Relaxed structures: P63/mmc ScAl3C3(10-14) on P63mc GaN(10-10)

1 cell of ScAl3C3(10-14) on 4 of GaN(10-10), with [1-210] along [1-210]; the film is strained by +2.1% and −4.8% in the plane and +1.0% along its normal. The learned potential PET-MAD placed the film on the substrate, for up to three pairs of terminations. DFT then relaxed up to 6 Å on each side of the interface, with the rest of the substrate held and the rest of the film rigid, and the same atoms of each slab alone.

The interface (60 Al, 60 C, 56 Ga, 56 N and 20 Sc atoms), relaxed in r2SCAN+rVV10:
252
Lattice="3.1824 0 0 0 20.731 0 0 0 56" pbc="T T F"
N 0.001 3.224 6.674
N 0.001 8.407 6.674
N 0.001 13.59 6.674
N 0.001 18.773 6.674
Ga 3.181 5.015 6.937
Ga 3.181 10.198 6.937
Ga 3.181 15.38 6.937
Ga 3.181 20.563 6.937
Ga 1.593 2.605 7.478
Ga 1.593 7.788 7.478
Ga 1.593 12.971 7.478
Ga 1.593 18.153 7.478
N 1.591 0.658 7.552
N 1.591 5.841 7.552
N 1.591 11.024 7.552
N 1.591 16.206 7.552
N 1.592 3.223 9.398
N 1.592 8.406 9.398
N 1.592 13.588 9.398
N 1.592 18.771 9.398
Ga 1.59 5.163 9.453
Ga 1.59 10.346 9.453
Ga 1.59 15.528 9.453
Ga 1.59 20.711 9.453
N 3.181 0.646 10.316
Ga 0.001 2.606 10.306
N 3.181 5.829 10.316
Ga 0.001 7.788 10.306
N 3.181 11.012 10.316
Ga 0.001 12.971 10.306
N 3.181 16.194 10.316
Ga 0.001 18.154 10.306
Ga 0 0 12.155
N 0 3.23 12.155
Ga 0 5.183 12.155
N 0 8.413 12.155
Ga 0 10.365 12.155
N 0 13.596 12.155
Ga 0 15.548 12.155
N 0 18.778 12.155
N 1.591 0.639 13.073
Ga 1.591 2.591 13.073
N 1.591 5.822 13.073
Ga 1.591 7.774 13.073
N 1.591 11.004 13.073
Ga 1.591 12.957 13.073
N 1.591 16.187 13.073
Ga 1.591 18.139 13.073
Ga 1.591 0 14.911
N 1.591 3.23 14.911
Ga 1.591 5.183 14.911
N 1.591 8.413 14.911
Ga 1.591 10.365 14.911
N 1.591 13.596 14.911
Ga 1.591 15.548 14.911
N 1.591 18.778 14.911
N 0 0.639 15.829
Ga 0 2.591 15.829
N 0 5.822 15.829
Ga 0 7.774 15.829
N 0 11.004 15.829
Ga 0 12.957 15.829
N 0 16.187 15.829
Ga 0 18.139 15.829
Ga 0 0 17.667
N 0 3.23 17.667
Ga 0 5.183 17.667
N 0 8.413 17.667
Ga 0 10.365 17.667
N 0 13.596 17.667
Ga 0 15.548 17.667
N 0 18.778 17.667
N 1.591 0.639 18.585
Ga 1.591 2.591 18.585
N 1.591 5.822 18.585
Ga 1.591 7.774 18.585
N 1.591 11.004 18.585
Ga 1.591 12.957 18.585
N 1.591 16.187 18.585
Ga 1.591 18.139 18.585
Ga 1.545 5.151 20.335
N 1.663 3.214 20.395
N 1.543 8.463 20.419
Ga 1.611 10.426 20.446
Ga 1.549 15.545 20.447
N 1.557 18.751 20.424
Ga 1.647 20.69 20.446
N 1.606 13.582 20.485
N 3.127 5.872 21.13
Ga 0.086 2.515 21.278
Ga 3.125 7.81 21.28
N 0.075 0.591 21.395
N 0.031 11.019 21.385
N 3.127 16.169 21.384
Ga 3.137 18.131 21.373
Ga 0.024 12.98 21.475
Ga 3.012 5.111 22.838
N 0.212 3.221 23.039
N 3.033 8.454 23.198
Ga 0.094 10.448 23.246
Ga 3.042 15.523 23.238
N 3.035 18.807 23.186
Ga 0.181 0.006 23.309
N 0.077 13.59 23.384
N 1.415 5.788 23.696
Ga 1.411 7.644 23.904
Ga 1.859 2.687 24.084
N 1.708 11.068 24.136
N 1.423 16.13 24.142
Ga 1.383 18.171 24.192
N 1.855 0.738 24.262
Ga 1.71 13.034 24.433
Al 0.803 4.929 25.253
C 2.248 0.42 25.744
C 2.354 3.864 25.697
Al 2.087 10.827 25.957
Al 1.016 16.279 25.978
C 0.722 6.479 26.623
C 0.533 9.897 26.676
C 2.12 12.829 26.742
Sc 2.44 18.751 26.67
Al 0.686 0.332 26.845
Sc 2.314 8.15 26.77
Al 2.313 2.378 26.952
Al 2.326 5.315 27.108
C 2.548 16.362 27.164
Al 0.55 12.094 27.657
C 0.716 2.014 28.013
Al 2.332 14.494 28.149
C 0.782 19.37 28.111
Al 0.672 9.504 28.644
Sc 0.789 16.872 28.867
C 2.313 4.884 28.993
C 2.275 8.324 29.005
Sc 0.724 6.572 29.051
Al 0.72 3.633 29.194
Al 2.362 19.352 29.368
C 0.682 11.3 29.536
C 0.743 14.638 29.51
Al 0.753 0.898 29.568
C 2.344 0.312 30.451
Al 2.279 10.755 30.502
C 2.34 17.616 30.457
Al 0.724 12.959 30.701
Al 2.316 7.862 30.969
C 0.731 3.177 31.189
Sc 2.322 4.925 31.249
Sc 2.322 15.291 31.247
C 0.731 6.667 31.316
Al 2.323 2.001 31.592
Al 0.731 17.663 31.693
C 2.323 9.544 32.048
C 2.322 12.944 32.041
Al 2.323 19.94 32.01
Al 0.732 8.955 32.893
C 0.73 15.95 32.858
C 0.731 19.348 32.852
Al 2.322 11.233 33.206
Al 0.731 6.162 33.312
C 2.322 1.493 33.591
Sc 0.731 13.607 33.649
Sc 0.731 3.241 33.651
C 2.322 4.984 33.718
Al 0.732 0.317 33.994
Al 2.322 15.979 34.095
C 0.731 11.26 34.443
Al 0.731 18.256 34.412
C 0.732 7.861 34.45
Al 2.323 7.271 35.295
C 2.322 14.267 35.26
C 2.322 17.664 35.254
Al 0.731 9.55 35.608
Al 2.322 4.478 35.715
C 0.731 20.541 35.993
Sc 2.322 1.558 36.054
C 0.731 3.3 36.12
Sc 2.322 11.924 36.051
Al 2.323 19.364 36.396
Al 0.731 14.296 36.497
C 2.322 9.576 36.845
Al 2.323 16.572 36.815
C 2.323 6.177 36.852
Al 0.732 5.587 37.697
C 0.73 12.583 37.662
C 0.731 15.98 37.656
Al 2.322 7.866 38.01
Al 0.731 2.794 38.117
C 2.322 18.857 38.395
C 2.322 1.616 38.522
Sc 0.731 10.24 38.453
Sc 0.731 20.605 38.456
Al 0.732 17.68 38.798
Al 2.322 12.612 38.9
C 0.731 7.892 39.247
Al 0.731 14.888 39.217
C 0.732 4.493 39.254
Al 2.323 3.904 40.099
C 2.322 10.899 40.064
C 2.322 14.296 40.058
Al 0.731 6.182 40.412
Al 2.322 1.111 40.519
C 0.731 17.173 40.797
Sc 2.322 8.556 40.855
Sc 2.322 18.921 40.858
C 0.731 20.663 40.924
Al 2.323 15.997 41.2
Al 0.731 10.928 41.301
C 2.322 6.208 41.649
Al 2.323 13.204 41.619
C 2.323 2.809 41.657
Al 0.732 2.22 42.501
C 0.73 9.215 42.466
C 0.731 12.612 42.46
Al 2.322 4.498 42.814
Al 0.731 20.158 42.921
C 2.322 15.489 43.199
Sc 0.731 6.872 43.257
Sc 0.731 17.237 43.26
C 2.322 18.979 43.326
Al 0.732 14.313 43.602
Al 2.322 9.244 43.704
C 0.731 4.522 44.029
Al 0.73 11.509 44.007
C 0.731 1.096 44.082
C 2.321 10.921 44.831
Al 2.322 0.35 44.899
C 2.322 7.542 44.908
Al 0.73 2.792 45.176
Al 2.319 18.452 45.409
Sc 2.322 5.201 45.599
C 0.73 13.786 45.583
Sc 2.321 15.542 45.574
C 0.729 17.203 45.554
Al 2.322 12.604 45.966
Al 0.731 7.614 46.241
C 2.322 2.941 46.405
Al 2.32 9.77 46.392
C 2.321 20.08 46.581
C 0.73 5.817 47.237
C 0.728 9.301 47.298
Al 2.323 1.163 47.458
Al 0.729 16.79 47.5
Al 0.729 19.886 47.928
Sc 0.73 3.307 47.984
C 2.322 12.212 47.981
Sc 0.73 13.948 47.996
C 2.32 15.633 48.015
Al 0.73 11.058 48.117
Al 2.323 5.757 48.35
C 0.732 1.141 48.49
C 0.731 18.213 48.919
Al 2.323 17.354 49.351

The strained slab of P63/mmc ScAl3C3(10-14) alone (60 Al, 60 C and 20 Sc atoms), relaxed in r2SCAN+rVV10:
140
Lattice="3.1824 0 0 0 20.731 0 0 0 38.4" pbc="T T F"
Al 0.704 4.784 7.108
C 2.295 3.91 7.533
C 2.295 0.23 7.927
Al 0.704 16.331 8.104
Al 2.295 11.076 8.291
C 0.704 6.478 8.431
Sc 2.295 8.175 8.45
C 0.704 9.908 8.441
Al 2.295 2.226 8.498
Sc 2.295 18.769 8.461
Al 0.704 0.219 9.007
Al 2.295 5.34 8.954
C 2.295 12.817 9.127
C 2.295 16.283 9.219
C 0.704 2.037 9.869
Al 0.704 12.351 10.045
C 0.704 19.174 10.028
Al 2.295 14.492 10.196
Al 0.704 9.52 10.458
Sc 0.704 16.915 10.847
C 2.295 4.916 10.887
Sc 0.704 6.609 10.891
C 2.295 8.354 10.882
Al 0.704 3.689 11.038
Al 2.295 19.337 11.258
C 0.704 14.563 11.532
Al 0.704 1.055 11.577
C 0.704 11.194 11.602
C 2.296 0.293 12.364
Al 2.295 10.574 12.414
C 2.295 17.605 12.41
Al 0.704 12.854 12.741
Al 2.295 7.812 12.883
C 0.704 3.134 13.13
Sc 2.295 4.881 13.191
Sc 2.295 15.248 13.188
C 0.704 6.624 13.257
Al 2.296 1.957 13.533
Al 0.704 17.62 13.634
C 2.296 9.501 13.989
C 2.295 12.9 13.982
Al 2.296 19.896 13.951
Al 0.705 8.912 14.834
C 0.703 15.907 14.799
C 0.704 19.304 14.793
Al 2.295 11.19 15.147
Al 0.704 6.118 15.254
C 2.295 1.45 15.532
Sc 0.704 3.198 15.593
Sc 0.704 13.564 15.59
C 2.295 4.94 15.659
Al 0.705 0.273 15.935
Al 2.295 15.936 16.036
C 0.705 7.817 16.391
C 0.704 11.216 16.384
Al 0.704 18.212 16.354
Al 2.296 7.228 17.236
C 2.295 14.223 17.201
C 2.295 17.62 17.195
Al 0.704 9.506 17.549
Al 2.295 4.435 17.655
C 0.704 20.497 17.934
Sc 2.295 1.514 17.995
Sc 2.295 11.88 17.992
C 0.704 3.256 18.061
Al 2.296 19.321 18.337
Al 0.704 14.252 18.439
C 2.296 6.133 18.793
C 2.295 9.532 18.786
Al 2.296 16.528 18.756
Al 0.705 5.544 19.638
C 0.703 12.539 19.603
C 0.704 15.936 19.598
Al 2.295 7.822 19.951
Al 0.704 2.751 20.058
C 2.295 18.813 20.336
Sc 0.704 10.196 20.394
Sc 0.704 20.561 20.397
C 2.295 1.572 20.463
Al 0.705 17.637 20.739
Al 2.295 12.568 20.84
C 0.705 4.449 21.195
C 0.704 7.849 21.188
Al 0.704 14.845 21.158
Al 2.296 3.86 22.04
C 2.295 10.855 22.005
C 2.295 14.252 22
Al 0.704 6.138 22.353
Al 2.295 1.067 22.46
C 0.704 17.129 22.738
Sc 2.295 8.512 22.796
Sc 2.295 18.877 22.799
C 0.704 20.619 22.865
Al 2.296 15.953 23.141
Al 0.704 10.884 23.243
C 2.296 2.765 23.598
C 2.295 6.165 23.59
Al 2.296 13.161 23.56
Al 0.705 2.176 24.442
C 0.703 9.171 24.407
C 0.704 12.569 24.402
Al 2.295 4.454 24.755
Al 0.704 20.114 24.862
C 2.295 15.445 25.14
Sc 0.704 6.828 25.198
Sc 0.704 17.193 25.201
C 2.295 18.936 25.267
Al 0.705 14.269 25.543
Al 2.295 9.2 25.645
Al 0.703 11.466 25.948
C 0.703 1.052 26.023
C 0.704 4.478 25.97
Al 2.295 0.306 26.84
C 2.295 7.498 26.85
C 2.294 10.877 26.772
Al 0.703 2.749 27.117
Al 2.292 18.408 27.35
Sc 2.295 5.158 27.54
C 0.703 13.743 27.524
Sc 2.294 15.498 27.515
C 0.701 17.16 27.495
Al 2.295 12.56 27.908
Al 0.703 7.571 28.183
C 2.295 2.898 28.346
Al 2.293 9.726 28.334
C 2.294 20.037 28.522
C 0.703 5.773 29.178
C 0.701 9.257 29.239
Al 2.296 1.119 29.399
Al 0.702 16.746 29.441
Sc 0.703 3.264 29.925
C 2.295 12.168 29.922
Sc 0.702 13.905 29.937
Al 0.702 19.843 29.869
C 2.293 15.589 29.956
Al 0.703 11.014 30.058
Al 2.296 5.713 30.291
C 0.705 1.097 30.431
C 0.704 18.169 30.86
Al 2.296 17.31 31.292

The interface (60 Al, 60 C, 56 Ga, 56 N and 20 Sc atoms), relaxed in r2SCAN+rVV10:
252
Lattice="3.1824 0 0 0 20.731 0 0 0 56" pbc="T T F"
N 0.001 3.224 6.523
N 0.001 8.407 6.523
N 0.001 13.59 6.523
N 0.001 18.773 6.523
Ga 3.181 5.015 6.787
Ga 3.181 10.198 6.787
Ga 3.181 15.38 6.787
Ga 3.181 20.563 6.787
Ga 1.593 2.605 7.327
Ga 1.593 7.788 7.327
Ga 1.593 12.971 7.327
Ga 1.593 18.153 7.327
N 1.591 0.658 7.401
N 1.591 5.841 7.401
N 1.591 11.024 7.401
N 1.591 16.206 7.401
N 1.592 3.223 9.248
N 1.592 8.406 9.248
N 1.592 13.588 9.248
N 1.592 18.771 9.248
Ga 1.59 5.163 9.302
Ga 1.59 10.346 9.302
Ga 1.59 15.528 9.302
Ga 1.59 20.711 9.302
N 3.181 0.646 10.165
Ga 0.001 2.606 10.155
N 3.181 5.829 10.165
Ga 0.001 7.788 10.155
N 3.181 11.012 10.165
Ga 0.001 12.971 10.155
N 3.181 16.194 10.165
Ga 0.001 18.154 10.155
Ga 0 0 12.004
N 0 3.23 12.004
Ga 0 5.183 12.004
N 0 8.413 12.004
Ga 0 10.365 12.004
N 0 13.596 12.004
Ga 0 15.548 12.004
N 0 18.778 12.004
N 1.591 0.639 12.923
Ga 1.591 2.591 12.923
N 1.591 5.822 12.923
Ga 1.591 7.774 12.923
N 1.591 11.004 12.923
Ga 1.591 12.957 12.923
N 1.591 16.187 12.923
Ga 1.591 18.139 12.923
Ga 1.591 0 14.76
N 1.591 3.23 14.76
Ga 1.591 5.183 14.76
N 1.591 8.413 14.76
Ga 1.591 10.365 14.76
N 1.591 13.596 14.76
Ga 1.591 15.548 14.76
N 1.591 18.778 14.76
N 0 0.639 15.679
Ga 0 2.591 15.679
N 0 5.822 15.679
Ga 0 7.774 15.679
N 0 11.004 15.679
Ga 0 12.957 15.679
N 0 16.187 15.679
Ga 0 18.139 15.679
Ga 0 0 17.516
N 0 3.23 17.516
Ga 0 5.183 17.516
N 0 8.413 17.516
Ga 0 10.365 17.516
N 0 13.596 17.516
Ga 0 15.548 17.516
N 0 18.778 17.516
N 1.591 0.639 18.435
Ga 1.591 2.591 18.435
N 1.591 5.822 18.435
Ga 1.591 7.774 18.435
N 1.591 11.004 18.435
Ga 1.591 12.957 18.435
N 1.591 16.187 18.435
Ga 1.591 18.139 18.435
N 1.664 3.231 20.195
N 1.571 8.466 20.236
Ga 1.561 5.162 20.254
Ga 1.574 10.427 20.259
N 1.632 13.633 20.306
N 1.573 18.74 20.282
Ga 1.608 20.691 20.296
Ga 1.589 15.589 20.361
Ga 0.078 2.539 21.039
N 3.138 5.847 21.139
Ga 3.162 7.77 21.055
N 3.163 11.088 21.142
N 0.021 0.602 21.234
Ga 3.16 18.138 21.24
Ga 0.05 13.043 21.259
N 3.174 16.173 21.38
N 0.234 3.26 22.743
N 3.153 8.528 22.866
Ga 3.113 10.448 22.94
Ga 3.059 5.184 23
N 3.113 18.827 23.04
Ga 0.033 0.068 23.161
N 0.169 13.581 23.188
Ga 3.17 15.552 23.335
Ga 1.573 7.865 23.594
Ga 1.819 2.708 23.755
N 1.428 6.051 23.829
N 1.51 10.922 23.891
Ga 1.519 18.224 24.002
Ga 1.813 12.844 24.105
N 1.653 0.763 24.162
N 1.551 16.175 24.341
C 2.685 3.978 25.099
Al 1.125 4.992 25.4
Sc 1.148 10.621 25.923
C 1.222 18.657 25.861
C 2.547 12.494 26.171
Sc 1.219 0.067 26.31
C 2.643 8.871 26.303
Al 1.268 16.652 26.31
Al 2.731 2.712 26.374
Al 1.052 7.72 26.402
Al 0.973 13.389 26.834
Al 2.818 18.588 26.9
C 1.068 5.919 27.141
C 1.132 2.274 27.382
C 2.818 16.632 27.62
C 2.751 20.274 27.966
Al 2.664 6.218 28.152
Al 1.099 4.125 28.281
Al 2.655 9.278 28.327
Sc 2.725 1.633 28.843
Sc 2.633 12.098 28.826
C 1.064 13.807 28.751
C 1.065 10.374 28.855
Al 2.674 15.028 28.881
Al 1.147 20.07 29.17
Al 2.73 17.621 29.428
C 2.688 4.283 29.488
C 2.669 7.574 29.514
Al 1.077 8.277 30.269
C 1.134 18.395 30.264
C 1.107 1.067 30.404
Al 2.685 5.953 30.747
Al 1.086 10.935 30.846
Sc 1.096 3.485 31.127
Sc 1.095 13.851 31.13
C 2.687 15.599 31.069
C 2.686 12.109 31.196
Al 1.096 16.776 31.472
Al 2.686 1.113 31.574
C 1.095 5.833 31.921
C 1.096 9.232 31.929
Al 1.096 19.568 31.891
C 2.686 2.826 32.738
C 2.687 20.16 32.733
Al 2.688 9.821 32.773
Al 1.096 7.543 33.086
Al 2.686 12.614 33.193
Sc 2.687 5.169 33.529
Sc 2.687 15.535 33.532
C 1.096 17.283 33.471
C 1.095 13.793 33.598
Al 2.688 18.459 33.874
Al 1.095 2.797 33.976
Al 2.687 0.521 34.293
C 2.687 7.517 34.323
C 2.687 10.916 34.331
C 1.096 1.113 35.135
C 1.095 4.51 35.14
Al 1.096 11.505 35.175
Al 2.687 9.227 35.488
Al 1.095 14.298 35.595
Sc 1.096 6.853 35.931
Sc 1.095 17.219 35.934
C 2.687 18.967 35.873
C 2.686 15.477 36
Al 1.096 20.143 36.276
Al 2.686 4.481 36.378
Al 1.096 2.205 36.695
C 1.095 9.2 36.725
C 1.096 12.6 36.733
C 2.687 2.797 37.537
C 2.686 6.194 37.542
Al 2.688 13.189 37.577
Al 1.096 10.911 37.89
Al 2.686 15.982 37.997
Sc 2.687 8.537 38.333
Sc 2.687 18.903 38.336
C 1.096 20.651 38.275
C 1.095 17.161 38.402
Al 2.688 1.096 38.678
Al 1.095 6.165 38.78
Al 2.687 3.888 39.097
C 2.687 10.884 39.128
C 2.687 14.284 39.135
C 1.096 4.48 39.939
C 1.095 7.878 39.944
Al 1.096 14.873 39.979
Al 2.687 12.595 40.292
Al 1.095 17.666 40.399
C 2.687 1.604 40.677
Sc 1.096 10.221 40.735
Sc 1.095 20.587 40.738
C 2.686 18.845 40.804
Al 1.096 2.78 41.08
Al 2.686 7.849 41.182
Al 1.096 5.572 41.499
C 1.095 12.568 41.53
C 1.096 15.968 41.537
C 2.687 6.164 42.341
C 2.686 9.562 42.346
Al 2.688 16.557 42.381
Al 1.096 14.279 42.694
Al 2.686 19.35 42.801
Sc 2.687 1.54 43.14
C 1.096 3.287 43.079
Sc 2.687 11.904 43.137
C 1.095 20.528 43.206
Al 2.688 4.464 43.483
Al 1.095 9.533 43.584
Al 2.686 7.24 43.924
C 2.687 14.246 43.899
C 2.686 17.683 43.965
Al 1.095 18.447 44.734
C 1.094 7.883 44.757
C 1.095 11.169 44.856
Al 2.686 15.976 45.019
Al 1.095 0.353 45.311
C 2.686 5.03 45.437
C 2.687 1.547 45.538
Sc 1.095 3.252 45.455
Sc 1.096 13.603 45.498
Al 1.096 6.17 45.856
Al 2.687 11.243 46.102
Al 1.096 9.099 46.258
C 1.096 15.786 46.251
C 1.096 19.412 46.425
C 2.686 13.059 47.127
C 2.686 9.496 47.271
Al 1.097 17.472 47.327
Al 2.686 2.129 47.473
Al 2.688 19.349 47.502
C 1.095 3.213 47.809
Sc 2.686 15.354 47.755
Sc 2.686 4.824 47.894
C 1.095 6.574 47.867
Al 2.687 7.653 47.984
Al 1.095 12.649 48.245
C 2.688 17.536 48.323
Al 2.681 10.503 49.009
C 1.09 11.29 49.515

The strained slab of P63/mmc ScAl3C3(10-14) alone (60 Al, 60 C and 20 Sc atoms), relaxed in r2SCAN+rVV10:
140
Lattice="3.1824 0 0 0 20.731 0 0 0 38.4" pbc="T T F"
C 2.706 4.104 6.846
Al 1.115 4.875 7.338
C 1.115 18.584 7.986
Al 2.706 2.696 8.06
Al 1.115 7.751 8.361
C 2.706 8.861 8.439
Sc 1.114 10.604 8.416
C 2.706 12.221 8.523
Sc 1.115 0.024 8.553
Al 1.115 16.756 8.818
Al 1.114 13.307 8.877
Al 2.706 18.626 8.963
C 1.115 5.911 9.071
C 1.115 2.312 9.222
C 2.706 16.705 9.914
Al 2.706 6.257 10.111
C 2.706 20.305 10.078
Al 1.115 4.134 10.21
Al 2.706 9.236 10.443
Sc 2.706 1.767 10.806
C 1.115 13.847 10.816
C 1.115 10.36 10.918
Sc 2.706 12.129 10.894
Al 2.706 15.048 11.03
Al 1.115 20.144 11.299
C 2.706 4.264 11.468
C 2.706 7.536 11.568
Al 2.706 17.712 11.582
C 1.115 1.149 12.435
Al 1.115 8.221 12.366
C 1.115 18.45 12.377
Al 2.706 5.918 12.768
Al 1.115 10.935 12.895
C 2.706 15.61 13.133
Sc 1.115 3.496 13.191
Sc 1.115 13.862 13.194
C 2.706 12.12 13.259
Al 1.115 16.786 13.536
Al 2.706 1.124 13.637
C 1.115 5.843 13.985
C 1.115 9.243 13.992
Al 1.115 19.578 13.954
C 2.705 2.837 14.802
Al 2.707 9.832 14.837
C 2.706 20.17 14.796
Al 1.115 7.553 15.15
Al 2.706 12.625 15.256
C 1.115 17.294 15.535
Sc 2.706 5.179 15.593
Sc 2.706 15.546 15.595
C 1.114 13.803 15.662
Al 2.707 18.47 15.938
Al 1.114 2.808 16.039
Al 2.706 0.531 16.356
C 2.706 7.527 16.387
C 2.707 10.926 16.394
C 1.115 1.123 17.198
C 1.114 4.52 17.204
Al 1.115 11.515 17.239
Al 2.706 9.237 17.552
Al 1.114 14.309 17.658
C 2.706 18.977 17.937
Sc 1.115 6.863 17.995
Sc 1.115 17.229 17.997
C 2.706 15.487 18.064
Al 1.115 20.154 18.34
Al 2.706 4.491 18.441
Al 1.115 2.215 18.758
C 1.115 9.211 18.789
C 1.115 12.61 18.796
C 2.706 2.807 19.6
C 2.705 6.204 19.606
Al 2.707 13.199 19.641
Al 1.115 10.921 19.954
Al 2.706 15.992 20.061
C 1.115 20.661 20.339
Sc 2.706 8.547 20.397
Sc 2.706 18.913 20.4
C 1.114 17.171 20.466
Al 2.707 1.106 20.742
Al 1.114 6.175 20.843
Al 2.706 3.899 21.16
C 2.706 10.895 21.191
C 2.707 14.294 21.198
C 1.115 4.491 22.002
C 1.114 7.888 22.008
Al 1.115 14.883 22.043
Al 2.706 12.605 22.356
Al 1.114 17.676 22.462
C 2.706 1.614 22.741
Sc 1.115 10.231 22.799
Sc 1.115 20.597 22.802
C 2.706 18.855 22.868
Al 1.115 2.79 23.144
Al 2.706 7.859 23.245
Al 1.115 5.583 23.562
C 1.115 12.578 23.593
C 1.115 15.978 23.6
C 2.706 6.175 24.404
C 2.705 9.572 24.41
Al 2.707 16.567 24.445
Al 1.115 14.289 24.758
Al 2.706 19.36 24.865
C 1.115 3.298 25.143
Sc 2.706 1.55 25.204
Sc 2.706 11.915 25.201
C 1.114 20.539 25.27
Al 2.707 4.474 25.546
Al 1.114 9.543 25.648
Al 2.705 7.25 25.988
C 2.706 14.256 25.963
C 2.705 17.693 26.029
C 1.113 7.893 26.821
Al 1.114 18.457 26.797
C 1.114 11.179 26.92
Al 2.706 15.987 27.083
Al 1.114 0.363 27.375
Sc 1.115 3.262 27.518
C 2.705 5.04 27.501
C 2.706 1.557 27.602
Sc 1.115 13.614 27.562
Al 1.115 6.181 27.92
Al 2.706 11.253 28.166
Al 1.115 9.11 28.321
C 1.115 15.797 28.315
C 1.115 19.423 28.488
C 2.705 13.069 29.191
C 2.706 9.507 29.335
Al 1.116 17.482 29.391
Al 2.705 2.139 29.537
Al 2.707 19.359 29.566
Sc 2.705 15.364 29.818
C 1.114 3.223 29.873
C 1.115 6.584 29.931
Sc 2.705 4.834 29.957
Al 2.707 7.663 30.047
Al 1.114 12.659 30.308
C 2.707 17.546 30.386
Al 2.7 10.513 31.073
C 1.109 11.301 31.579
